Relaxed point defects in LuSc3S8Ag4 (P3m1)

Each is one defect in a periodic cell, named by the atoms that it adds and removes. Nearby atoms may have rearranged, and its site needn't be the most stable one. Unless it was free, the lattice is the bulk crystal's, which may come from another functional.

Lu in place of one S atom (Ag12Lu4S23Sc9, charge +5), relaxed in r2SCAN:
48
Lattice="7.6375 0 -6.7363 -3.8188 6.6143 -6.7363 3.8188 6.6143 6.7363" pbc="T T T"
Ag 3.767 7.765 -9.902
Ag 5.749 5.576 -9.651
Ag 1.776 5.639 -9.622
S 3.79 4.461 -8.246
S 1.881 7.874 -8.158
S 5.726 7.855 -8.167
Sc 5.652 3.309 -6.937
Sc 1.884 3.358 -6.699
Sc -0.032 6.558 -6.696
Lu 3.758 6.679 -6.709
Lu 7.615 13.139 -6.711
Sc 1.699 9.792 -6.383
Sc 5.95 9.799 -6.389
S 7.609 2.305 -5.354
S 5.844 5.478 -5.352
S 3.874 2.427 -5.33
S -1.883 5.459 -5.342
S 1.859 5.505 -5.346
S -0.222 8.749 -5.33
S 7.808 8.654 -5.331
S 3.831 8.918 -5.325
S 5.64 12.076 -5.322
Lu 7.646 4.403 -3.981
Ag 4.856 6.049 -3.157
Ag -0.058 2.197 -2.917
Ag 3.631 2.219 -2.943
Ag 1.945 5.489 -2.92
Ag 0.094 8.651 -2.944
Ag 4.012 8.856 -2.891
Ag 7.685 8.97 -2.946
Ag 1.83 11.931 -2.885
S 1.88 1.048 -1.511
S -0.001 4.406 -1.502
S 1.972 7.715 -1.506
S 3.937 4.336 -1.429
S 5.88 7.649 -1.422
S 9.423 7.649 -1.428
S -0.138 10.92 -1.428
S 3.812 11.019 -1.448
Sc 1.944 3.232 -0.203
Sc 0.042 6.68 -0.201
Lu 3.91 6.625 0.032
Sc 1.977 9.914 0.046
Sc 7.642 6.858 0.355
S 1.838 5.425 1.38
S 5.818 5.449 1.416
S 3.853 8.858 1.393
Ag 2.801 6.014 3.579

Lu in place of one S atom (Ag12Lu4S23Sc9, charge +2, atomic moments summing to 0.6 μB), loosely relaxed in r2SCAN:
48
Lattice="7.6375 0 -6.7363 -3.8188 6.6143 -6.7363 3.8188 6.6143 6.7363" pbc="T T T"
Lu 3.737 6.615 -13.39
Ag 3.689 7.685 -9.902
Ag 1.708 5.494 -9.606
Ag 5.779 5.529 -9.618
S 3.776 4.478 -8.167
S 1.769 7.831 -8.182
S 5.666 7.808 -8.159
Sc 5.641 3.215 -6.958
Sc 1.824 3.347 -6.687
Lu 3.651 6.772 -6.712
Sc -0.043 6.641 -6.631
Sc 5.61 9.984 -6.587
S 3.775 2.264 -5.366
S 7.564 8.835 -5.351
S -0.097 8.886 -5.355
S 7.564 2.357 -5.287
S -1.932 5.548 -5.293
S 1.828 5.511 -5.263
S 5.583 12.181 -5.29
S 3.746 8.944 -5.225
Ag 4.561 4.706 -4.65
Ag 5.642 7.167 -4.189
Lu 7.34 4.57 -3.93
Ag 2.951 6.475 -3.202
Ag 0.028 2.385 -2.86
Ag 3.581 2.445 -2.944
Ag -0.015 8.806 -2.94
Ag 7.544 8.954 -2.899
Ag 2.002 12.003 -2.881
S 9.444 7.682 -1.519
S 1.868 1.134 -1.435
S 7.566 4.433 -1.367
S 3.757 4.474 -1.42
S 1.842 7.844 -1.433
S 5.683 7.799 -1.431
S -0.085 11.016 -1.392
S -0.07 4.496 -1.329
S 3.767 11.071 -1.337
Sc -0.006 6.805 -0.167
Sc 1.936 3.314 -0.076
Sc 7.539 6.665 0.035
Sc 5.661 3.379 0.122
Lu 3.804 6.694 0.056
Sc 1.886 10.017 0.065
S 5.696 5.558 1.449
S 3.746 8.919 1.448
S 1.689 5.548 1.465
Ag 2.985 6.049 3.531

Lu in place of one S atom (Ag12Lu4S23Sc9, charge +4, atomic moments summing to 0.4 μB), loosely relaxed in r2SCAN:
48
Lattice="7.6375 0 -6.7363 -3.8188 6.6143 -6.7363 3.8188 6.6143 6.7363" pbc="T T T"
Ag 3.759 7.753 -9.871
Ag 5.748 5.537 -9.648
Ag 1.793 5.579 -9.649
S 3.801 4.43 -8.213
S 1.867 7.795 -8.172
S 5.734 7.788 -8.184
Sc 5.657 3.291 -6.866
Sc 1.89 3.327 -6.686
Sc -0.008 6.58 -6.68
Lu 3.773 6.651 -6.681
Lu 7.629 13.153 -6.692
Sc 5.842 9.857 -6.556
Sc 1.796 9.846 -6.547
S 3.861 2.298 -5.365
S 7.702 8.732 -5.37
S -0.108 8.798 -5.363
S 3.824 8.914 -5.35
S 7.626 2.307 -5.302
S -1.871 5.473 -5.334
S 1.861 5.483 -5.332
S 5.845 5.457 -5.297
S 5.644 12.073 -5.35
Lu 7.655 4.401 -3.82
Ag 4.841 6.064 -3.13
Ag 3.626 2.238 -2.963
Ag 0.072 8.653 -2.959
Ag 7.716 8.948 -2.963
Ag -0.018 2.222 -2.91
Ag 1.907 5.501 -2.91
Ag 3.953 8.883 -2.918
Ag 1.889 11.967 -2.916
S 1.896 1.068 -1.479
S 1.942 7.719 -1.48
S -0.003 4.405 -1.444
S 3.876 4.36 -1.445
S 5.821 7.704 -1.444
S 9.475 7.685 -1.444
S -0.068 10.946 -1.45
S 3.812 11.021 -1.421
Sc 1.954 3.245 -0.134
Sc 0.024 6.684 -0.133
Lu 3.884 6.641 0.049
Sc 1.942 9.924 0.054
Sc 7.636 6.741 0.192
S 1.825 5.442 1.43
S 5.809 5.454 1.385
S 3.83 8.87 1.405
Ag 2.846 6.028 3.595

Lu in place of one Ag atom (Ag11Lu4S24Sc9, charge +2), relaxed in r2SCAN:
48
Lattice="7.6375 0 -6.7363 -3.8188 6.6143 -6.7363 3.8188 6.6143 6.7363" pbc="T T T"
Ag 5.703 5.526 -9.698
Ag 1.901 5.603 -9.679
Ag 3.815 8.682 -9.719
S 3.792 4.36 -8.283
S 5.777 7.749 -8.277
S 1.845 7.792 -8.24
Sc 5.712 3.267 -6.835
Lu 3.797 6.628 -6.841
Sc 1.896 3.372 -6.724
Sc -0.013 6.611 -6.742
Sc 5.785 9.884 -6.716
Sc 1.916 9.872 -6.602
S 3.809 2.233 -5.446
S 7.589 2.274 -5.398
S -1.852 5.482 -5.39
S 1.888 5.509 -5.403
S 5.758 5.479 -5.442
S -0.042 8.823 -5.427
S 3.864 8.835 -5.393
S 7.655 8.775 -5.445
S 5.696 12.05 -5.372
Ag 3.751 2.219 -3.032
Ag 9.696 5.522 -2.981
Ag 1.798 5.578 -2.98
Ag 0.086 8.797 -3.015
Ag 7.693 8.847 -3.035
Ag 3.787 8.893 -2.968
Ag -0.049 2.142 -2.937
Lu 5.75 5.484 -2.884
Ag 1.874 12.153 -2.901
S 1.934 1.14 -1.502
S -0.003 4.391 -1.511
S 3.869 4.421 -1.532
S 7.599 4.425 -1.508
S 1.932 7.723 -1.487
S 5.745 7.65 -1.538
S 9.472 7.687 -1.497
S -0.006 10.965 -1.493
S 3.827 11.025 -1.479
Sc 0.032 6.619 -0.097
Sc 1.843 3.28 0.012
Sc 1.93 9.936 0.001
Lu 0.005 13.219 0.002
Sc 7.676 6.612 0.132
Lu 3.786 6.63 0.152
S 1.8 5.45 1.349
S 5.787 5.465 1.404
S 3.843 8.916 1.369

Sc in place of one S atom (Ag12Lu3S23Sc10, charge +1), loosely relaxed in r2SCAN:
48
Lattice="7.6375 0 -6.7363 -3.8188 6.6143 -6.7363 3.8188 6.6143 6.7363" pbc="T T T"
Ag 3.639 7.551 -9.928
Ag 1.676 5.438 -9.596
Ag 5.667 5.362 -9.62
S 5.649 7.749 -8.284
S 1.691 7.775 -8.276
S 3.731 4.331 -8.115
Lu 3.567 6.667 -6.884
Sc -0.119 6.573 -6.705
Sc 5.663 9.913 -6.704
Lu 7.571 13.173 -6.714
Sc 1.8 3.273 -6.577
Sc 5.534 3.323 -6.512
S -0.1 8.802 -5.384
S 7.552 8.767 -5.428
S 3.7 8.856 -5.417
S 7.605 2.26 -5.253
S -1.961 5.454 -5.319
S 1.777 5.521 -5.338
S 5.643 12.045 -5.294
S 3.614 2.121 -5.237
Ag 5.565 5.972 -4.832
Sc 7.573 4.326 -3.841
Ag 4.79 3.665 -3.582
Ag 4.703 8.352 -3.346
Ag 2.972 6.01 -3.243
Ag 0.063 8.695 -2.964
Ag 7.637 8.814 -2.989
Ag 0.05 2.289 -2.85
Ag 1.909 12.144 -2.869
S 1.884 7.708 -1.472
S -0.107 10.973 -1.483
S 1.862 1.097 -1.442
S 3.664 4.386 -1.365
S 7.57 4.43 -1.376
S 3.734 10.953 -1.382
S -0.169 4.361 -1.289
S 5.697 7.703 -1.314
S 9.414 7.775 -1.341
Sc -0.078 6.669 -0.208
Sc 1.862 3.24 -0.056
Sc 5.568 3.333 0.015
Sc 1.844 9.894 0.016
Lu 3.73 6.594 0.123
Sc 7.576 6.621 0.146
S 5.689 5.429 1.44
S 1.669 5.47 1.493
S 3.667 8.849 1.471
Ag 2.795 6.163 3.599

Sc in place of one S atom (Ag12Lu3S23Sc10, charge +3), relaxed in r2SCAN:
48
Lattice="7.6375 0 -6.7363 -3.8188 6.6143 -6.7363 3.8188 6.6143 6.7363" pbc="T T T"
Ag 5.709 5.569 -9.67
Ag 1.781 5.664 -9.656
Ag 3.728 9.421 -8.7
S 3.76 4.402 -8.286
S 5.652 7.78 -8.253
S 1.776 7.736 -8.154
Sc 5.663 3.313 -6.917
Sc -0.029 6.52 -6.685
Lu 3.72 6.601 -6.734
Lu 7.583 13.169 -6.635
Sc 1.68 9.758 -6.487
Sc 5.821 9.831 -6.547
S 3.834 2.34 -5.398
S -1.906 5.41 -5.363
S 1.831 5.415 -5.375
S 5.802 5.487 -5.384
S 7.697 8.7 -5.42
S 3.78 8.868 -5.373
S 7.584 2.304 -5.312
S -0.231 8.717 -5.336
S 5.598 12.042 -5.348
Sc 7.642 4.453 -4.228
Ag 0.287 2.231 -3.048
Ag 3.381 2.361 -3.035
Ag 1.979 5.336 -2.96
Ag 7.813 8.912 -3.015
Ag 1.788 11.76 -3.006
Ag 0.024 8.742 -2.941
Ag 3.981 8.782 -2.939
Ag 6.316 5.167 -1.897
S 1.899 7.695 -1.584
S 1.865 0.999 -1.477
S -0.026 4.383 -1.543
S 5.834 7.644 -1.533
S 3.773 10.988 -1.499
S 3.813 4.316 -1.447
S 9.475 7.681 -1.439
S -0.13 10.977 -1.449
Sc 1.896 3.201 -0.164
Sc -0.038 6.682 -0.231
Lu 3.844 6.631 -0.102
Sc 1.902 9.911 -0.041
Sc 5.686 9.915 -0.05
Sc 7.646 6.783 0.217
S 1.839 5.481 1.321
S 5.752 5.455 1.321
S 3.789 8.831 1.301
Ag 2.808 6.116 3.529

Sc in place of one S atom (Ag12Lu3S23Sc10, charge +5), loosely relaxed in r2SCAN:
48
Lattice="7.6375 0 -6.7363 -3.8188 6.6143 -6.7363 3.8188 6.6143 6.7363" pbc="T T T"
Ag 3.763 7.777 -9.899
Ag 5.735 5.583 -9.642
Ag 1.779 5.661 -9.618
S 3.786 4.451 -8.25
S 5.723 7.851 -8.159
S 1.875 7.865 -8.143
Sc 5.642 3.304 -6.951
Sc 1.884 3.351 -6.697
Sc -0.03 6.558 -6.692
Lu 3.759 6.668 -6.7
Lu 7.625 13.138 -6.7
Sc 1.708 9.802 -6.386
Sc 5.938 9.8 -6.392
S 7.613 2.341 -5.334
S 3.877 2.412 -5.333
S -1.873 5.455 -5.33
S 1.852 5.497 -5.336
S 5.876 5.462 -5.332
S 7.801 8.659 -5.335
S -0.209 8.757 -5.333
S 3.827 8.919 -5.321
S 5.64 12.073 -5.314
Sc 7.642 4.406 -4.118
Ag 4.861 6.049 -3.158
Ag -0.049 2.181 -2.909
Ag 3.629 2.233 -2.941
Ag 1.956 5.496 -2.91
Ag 0.073 8.627 -2.941
Ag 4.028 8.849 -2.893
Ag 7.706 8.95 -2.941
Ag 1.819 11.916 -2.882
S 1.886 1.044 -1.512
S 0.001 4.404 -1.501
S 1.972 7.721 -1.509
S 3.937 4.337 -1.422
S 9.43 7.647 -1.416
S 5.879 7.659 -1.41
S -0.126 10.916 -1.411
S 3.815 11.018 -1.445
Sc 1.957 3.224 -0.222
Sc 0.042 6.692 -0.219
Lu 3.906 6.626 0.038
Sc 1.976 9.918 0.048
Sc 7.643 6.843 0.351
S 1.805 5.409 1.402
S 5.82 5.449 1.424
S 3.852 8.864 1.402
Ag 2.797 6.003 3.585

Sc in place of one S atom (Ag12Lu3S23Sc10, charge -1, atomic moments summing to 1.3 μB), loosely relaxed in r2SCAN:
48
Lattice="7.6375 0 -6.7363 -3.8188 6.6143 -6.7363 3.8188 6.6143 6.7363" pbc="T T T"
Ag 2.043 5.197 -9.623
S 1.816 7.468 -8.127
S 5.64 7.564 -8.093
S 3.824 4.269 -7.945
Sc 7.582 6.525 -6.752
Sc 5.67 9.844 -6.773
Lu 7.62 13.128 -6.681
Sc -0.064 6.536 -6.637
Lu 3.683 6.517 -6.566
Sc 5.647 3.057 -6.506
S -0.021 8.757 -5.391
S 7.569 8.777 -5.354
S 3.698 8.905 -5.437
S -1.936 5.35 -5.304
S 5.64 11.96 -5.326
S 3.611 1.896 -5.246
S 7.724 2.086 -5.209
S 1.721 5.337 -5.204
Ag 5.853 6.883 -4.32
Ag 4.584 4.526 -4.119
Sc 7.423 4.365 -4.045
Ag 5.551 2.132 -3.458
Ag 2.99 6.607 -3.353
Ag 4.377 9.132 -3.093
Ag -1.281 5.703 -3.007
Ag -0.12 8.497 -2.966
Ag 1.951 12.088 -2.971
Ag 7.537 8.884 -2.891
Ag 0.048 2.148 -2.827
S 1.925 0.976 -1.453
S 3.661 4.299 -1.498
S 7.636 4.367 -1.521
S -0.005 10.854 -1.451
S 9.464 7.627 -1.401
S 1.808 7.65 -1.397
S 5.708 7.651 -1.399
S 3.783 10.908 -1.358
S -0.148 4.273 -1.272
Sc 5.611 3.21 -0.24
Sc 1.894 3.174 -0.044
Lu 3.754 6.46 0.005
Sc 7.57 6.474 0.05
Sc 1.902 9.803 0.079
Sc 5.68 9.744 0.174
S 5.691 5.284 1.323
S 1.794 5.344 1.477
S 3.716 8.691 1.469
Ag 2.847 5.946 3.629

Sc in place of one S atom (Ag12Lu3S23Sc10, charge -3, atomic moments summing to 1.3 μB), loosely relaxed in r2SCAN:
48
Lattice="7.6375 0 -6.7363 -3.8188 6.6143 -6.7363 3.8188 6.6143 6.7363" pbc="T T T"
Ag 3.532 7.726 -9.837
Ag 1.876 5.244 -9.627
S 1.727 7.712 -8.087
S 5.522 7.787 -8.067
S 3.73 4.517 -7.916
Sc -0.152 6.596 -6.692
Sc 7.438 6.627 -6.673
Sc 1.762 3.336 -6.606
Sc 5.597 3.268 -6.555
Sc 5.556 10.033 -6.614
Lu 3.584 6.747 -6.383
S -2.07 5.474 -5.36
S -0.151 8.846 -5.374
S 7.69 2.127 -5.346
S 3.58 2.162 -5.265
S 7.52 8.881 -5.346
S 3.611 9.145 -5.265
S 5.615 12.216 -5.315
S 1.54 5.482 -5.214
Ag 5.739 5.399 -4.881
Sc 7.836 4.149 -3.819
Ag 5.076 7.735 -3.763
Ag 3.37 5.605 -3.515
Ag 5.112 3.149 -3.401
Ag -1.643 5.821 -2.977
Ag -0.082 8.49 -2.982
Ag 7.325 9.352 -2.952
Ag 0.034 2.336 -2.894
Ag 1.839 12.093 -2.908
S 1.889 1.112 -1.539
S -0.167 10.936 -1.504
S -0.182 4.414 -1.372
S 3.663 4.361 -1.395
S 7.557 4.525 -1.375
S 1.714 7.697 -1.396
S 9.358 7.799 -1.448
S 3.699 11.019 -1.414
S 5.666 7.838 -1.347
Sc 1.816 3.266 -0.102
Lu 11.36 6.618 -0.124
Sc 5.592 3.366 -0.014
Lu 3.685 6.633 -0.031
Sc 1.783 9.893 -0.018
Sc 7.492 6.698 0.087
S 5.6 5.527 1.393
S 3.618 8.85 1.42
S 1.774 5.444 1.453
Ag 2.816 6.204 3.57

Sc in place of one S atom (Ag12Lu3S23Sc10, charge +2, atomic moments summing to 0.7 μB), loosely relaxed in r2SCAN:
48
Lattice="7.6375 0 -6.7363 -3.8188 6.6143 -6.7363 3.8188 6.6143 6.7363" pbc="T T T"
Ag 3.683 7.699 -9.871
Ag 5.695 5.418 -9.618
Ag 1.753 5.481 -9.608
S 5.652 7.638 -8.154
S 1.753 7.689 -8.193
S 3.729 4.292 -8.132
Sc 5.555 3.062 -6.834
Sc -0.089 6.577 -6.677
Lu 3.595 6.561 -6.741
Sc 5.651 9.879 -6.716
Lu 7.591 13.121 -6.683
S -0.097 8.792 -5.383
S 3.734 8.806 -5.358
S 7.556 8.757 -5.386
S 3.757 2.089 -5.265
S 7.557 2.27 -5.286
S -1.93 5.431 -5.302
S 1.754 5.413 -5.265
S 5.624 12 -5.31
Ag 5.704 6.728 -4.446
Ag 4.548 4.25 -4.203
Sc 7.431 4.434 -3.95
Ag 2.878 6.284 -3.22
Ag -0.058 8.613 -2.958
Ag 7.426 8.681 -2.955
Ag 4.271 8.935 -2.999
Ag 1.997 12.102 -2.879
Ag -0.013 2.223 -2.818
S 3.731 4.348 -1.488
S 9.418 7.595 -1.479
S 1.869 1.041 -1.445
S 7.57 4.359 -1.445
S 1.85 7.721 -1.435
S 5.694 7.651 -1.355
S -0.051 10.903 -1.435
S 3.774 10.926 -1.351
S -0.169 4.363 -1.277
Sc 1.913 3.206 -0.12
Sc -0.003 6.648 -0.116
Sc 5.593 3.269 -0.024
Lu 3.761 6.534 0.08
Sc 7.568 6.53 0.122
Sc 1.891 9.88 0.09
Sc 5.661 9.796 0.194
S 5.701 5.37 1.422
S 1.718 5.397 1.456
S 3.713 8.768 1.486
Ag 2.939 5.958 3.539

Sc in place of one S atom (Ag12Lu3S23Sc10, charge +4, atomic moments summing to 0.5 μB), loosely relaxed in r2SCAN:
48
Lattice="7.6375 0 -6.7363 -3.8188 6.6143 -6.7363 3.8188 6.6143 6.7363" pbc="T T T"
Ag 3.761 7.817 -9.849
Ag 1.802 5.632 -9.641
Ag 5.729 5.574 -9.64
S 3.791 4.431 -8.23
S 5.735 7.803 -8.163
S 1.849 7.81 -8.149
Sc 5.655 3.298 -6.902
Sc 1.881 3.34 -6.689
Sc -0.018 6.56 -6.684
Lu 3.764 6.653 -6.687
Lu 7.628 13.15 -6.691
Sc 1.759 9.833 -6.498
Sc 5.876 9.832 -6.505
S 3.863 2.333 -5.355
S 7.738 8.712 -5.36
S -0.14 8.779 -5.354
S 7.622 2.312 -5.311
S -1.868 5.459 -5.324
S 1.851 5.487 -5.326
S 5.847 5.462 -5.311
S 3.821 8.923 -5.343
S 5.635 12.062 -5.339
Sc 7.644 4.401 -4.001
Ag 4.899 6.034 -3.111
Ag 3.626 2.253 -2.953
Ag 0.061 8.629 -2.952
Ag 7.725 8.938 -2.954
Ag -0.028 2.182 -2.907
Ag 1.949 5.504 -2.905
Ag 3.993 8.845 -2.913
Ag 1.848 11.95 -2.906
S 1.9 1.057 -1.492
S 0 4.403 -1.48
S 1.953 7.727 -1.49
S 3.889 4.352 -1.426
S 5.843 7.708 -1.417
S 9.462 7.676 -1.427
S -0.072 10.924 -1.424
S 3.816 11.018 -1.441
Sc 1.947 3.24 -0.17
Sc 0.034 6.679 -0.165
Sc 1.962 9.927 0.048
Lu 3.887 6.631 0.051
Sc 7.645 6.778 0.239
S 1.821 5.432 1.423
S 5.826 5.452 1.397
S 3.838 8.872 1.408
Ag 2.803 5.994 3.61

Sc in place of one S atom (Ag12Lu3S23Sc10, charge -2, atomic moments summing to 0.6 μB), relaxed in r2SCAN:
48
Lattice="7.6375 0 -6.7363 -3.8188 6.6143 -6.7363 3.8188 6.6143 6.7363" pbc="T T T"
Ag 3.57 7.867 -9.765
Ag 1.92 5.294 -9.589
S 1.681 7.702 -8.119
S 5.549 7.752 -8.065
S 3.748 4.496 -7.913
Sc -0.179 6.582 -6.709
Sc 7.472 6.626 -6.674
Sc 1.758 3.326 -6.598
Sc 5.562 10.015 -6.627
Sc 5.592 3.241 -6.543
Lu 3.544 6.758 -6.445
S -2.069 5.461 -5.352
S -0.138 8.848 -5.408
S 7.694 2.147 -5.343
S 7.51 8.887 -5.342
S 3.602 9.153 -5.322
S 5.601 12.181 -5.284
S 3.582 2.161 -5.248
S 1.52 5.486 -5.236
Ag 5.677 5.45 -4.868
Sc 7.773 4.187 -3.834
Ag 5.002 7.785 -3.743
Ag 3.306 5.651 -3.521
Ag 5.081 3.186 -3.401
Ag -1.501 5.823 -3.009
Ag -0.017 8.489 -3.019
Ag 0.003 2.332 -2.882
Ag 7.414 9.206 -2.908
Ag 1.881 12.067 -2.918
S 1.843 1.086 -1.529
S -0.16 10.939 -1.498
S 3.642 4.379 -1.42
S 7.579 4.57 -1.388
S 1.717 7.698 -1.398
S 9.37 7.789 -1.434
S 3.704 10.994 -1.418
S -0.181 4.411 -1.345
S 5.67 7.829 -1.346
Sc 1.818 3.263 -0.11
Sc 5.583 3.38 -0.074
Lu 11.342 6.593 -0.075
Lu 3.687 6.635 -0.031
Sc 1.796 9.884 -0.01
Sc 7.489 6.698 0.116
S 5.593 5.509 1.383
S 3.619 8.84 1.432
S 1.779 5.438 1.455
Ag 2.818 6.164 3.585

Sc in place of one S atom (Ag12Lu3S23Sc10, charge -4, atomic moments summing to 0.6 μB), relaxed in r2SCAN:
48
Lattice="7.6375 0 -6.7363 -3.8188 6.6143 -6.7363 3.8188 6.6143 6.7363" pbc="T T T"
Ag 1.904 5.255 -9.62
Ag 3.511 8.141 -9.632
S 1.68 7.589 -8.052
S 5.537 7.771 -8.048
S 3.733 4.505 -7.919
Sc 7.453 6.63 -6.671
Sc 5.61 3.263 -6.572
Sc -0.175 6.578 -6.634
Sc 5.575 10.031 -6.62
Lu 3.576 6.716 -6.381
S -0.136 8.858 -5.389
S 7.676 2.128 -5.349
S 3.579 2.173 -5.275
S -2.106 5.464 -5.338
S 7.531 8.898 -5.344
S 3.594 9.14 -5.318
S 5.607 12.202 -5.303
S 1.524 5.436 -5.184
Ag 5.731 5.443 -4.926
Sc 7.791 4.207 -3.845
Ag 5.07 7.758 -3.78
Ag 3.386 5.619 -3.521
Ag 5.084 3.229 -3.429
Ag -1.542 5.847 -2.995
Ag -0.019 8.423 -3.02
Ag 0.015 2.284 -2.875
Ag 7.31 9.317 -2.937
Ag 1.822 12.058 -2.935
S 1.888 1.083 -1.523
S -0.152 10.929 -1.478
S 3.636 4.331 -1.418
S -0.174 4.412 -1.389
S 7.616 4.587 -1.394
S 1.731 7.706 -1.398
S 9.346 7.797 -1.448
S 3.685 11.02 -1.403
S 5.665 7.82 -1.347
Sc 1.782 3.25 -0.086
Sc 5.621 3.337 -0.144
Lu 3.685 6.602 -0.052
Lu 11.341 6.642 -0.102
Sc 1.798 9.887 0.002
Sc 7.488 6.691 0.111
Sc 5.573 9.934 0.115
S 1.789 5.436 1.434
S 5.6 5.48 1.361
S 3.632 8.816 1.428
Ag 2.797 6.149 3.587

Sc in place of one Ag atom (Ag11Lu3S24Sc10, charge +2), loosely relaxed in r2SCAN:
48
Lattice="7.6375 0 -6.7363 -3.8188 6.6143 -6.7363 3.8188 6.6143 6.7363" pbc="T T T"
Ag 5.697 5.527 -9.709
Ag 1.922 5.581 -9.695
Ag 3.833 8.681 -9.704
S 3.802 4.367 -8.254
S 5.776 7.735 -8.25
S 1.858 7.775 -8.239
Sc 5.709 3.275 -6.787
Sc -0.012 6.617 -6.753
Lu 3.802 6.629 -6.788
Sc 1.894 3.374 -6.727
Sc 5.789 9.884 -6.723
Sc 1.91 9.887 -6.642
S 3.794 2.213 -5.454
S 7.608 2.272 -5.391
S -1.849 5.481 -5.401
S 1.867 5.494 -5.393
S -0.034 8.831 -5.445
S 7.654 8.793 -5.441
S 3.852 8.872 -5.396
S 5.678 12.053 -5.39
S 5.766 5.475 -5.297
Ag 3.766 2.206 -3.033
Ag 9.682 5.533 -2.975
Ag 1.789 5.559 -2.962
Ag 0.058 8.794 -3.028
Ag 3.785 8.878 -2.963
Ag 7.693 8.867 -3.026
Ag -0.044 2.17 -2.947
Ag 1.879 12.152 -2.915
Sc 5.75 5.491 -2.804
S 3.9 4.435 -1.595
S 7.569 4.442 -1.565
S 5.751 7.62 -1.597
S 1.933 1.143 -1.513
S -0.018 4.4 -1.479
S 1.91 7.717 -1.483
S 9.477 7.711 -1.494
S -0.008 10.961 -1.507
S 3.833 11.024 -1.488
Sc 0.024 6.615 -0.052
Sc 1.842 3.277 0.004
Sc 1.936 9.935 -0.01
Lu -0.001 13.216 -0.007
Lu 3.804 6.617 0.11
Sc 7.664 6.606 0.092
S 1.821 5.445 1.344
S 5.792 5.462 1.39
S 3.844 8.901 1.353

Sc in place of one Ag atom (Ag11Lu3S24Sc10, charge +1, atomic moments summing to 0.7 μB), loosely relaxed in r2SCAN:
48
Lattice="7.6375 0 -6.7363 -3.8188 6.6143 -6.7363 3.8188 6.6143 6.7363" pbc="T T T"
Ag 1.935 5.541 -9.691
Ag 5.682 5.539 -9.706
Ag 3.854 8.654 -9.723
S 1.867 7.749 -8.275
S 3.807 4.365 -8.232
S 5.775 7.731 -8.239
Sc 5.742 3.283 -6.765
Lu 3.803 6.645 -6.762
Sc 1.893 3.358 -6.735
Sc -0.006 6.618 -6.748
Sc 5.691 9.914 -6.735
S 3.804 2.211 -5.457
S 7.639 2.265 -5.405
S -1.853 5.483 -5.395
S 1.866 5.485 -5.399
S 0 8.813 -5.447
S 7.617 8.806 -5.439
S 3.808 8.866 -5.383
S 5.683 12.071 -5.384
S 5.76 5.473 -5.304
Ag 3.759 2.213 -3.035
Ag 1.703 5.609 -2.984
Ag 0.102 8.742 -3.034
Ag 3.753 8.864 -2.959
Ag 7.704 8.893 -3.03
Ag -0.052 2.182 -2.938
Ag 1.871 12.137 -2.934
Sc 5.749 5.46 -2.778
S 3.814 4.439 -1.576
S 5.746 7.637 -1.567
S 1.941 1.132 -1.523
S -0.028 4.407 -1.466
S 7.645 4.441 -1.547
S 9.484 7.72 -1.497
S 0.01 10.949 -1.496
S 3.825 11.01 -1.479
S 1.899 7.714 -1.45
Sc 1.924 3.29 -0.015
Sc 5.733 3.314 -0.045
Sc 0.009 6.625 -0.016
Sc 1.904 9.929 0.005
Lu 0.002 13.215 -0.014
Lu 3.808 6.617 0.12
Sc 7.66 6.602 0.07
S 1.821 5.45 1.357
S 5.8 5.458 1.377
S 3.84 8.905 1.366
Ag 2.131 5.555 3.756
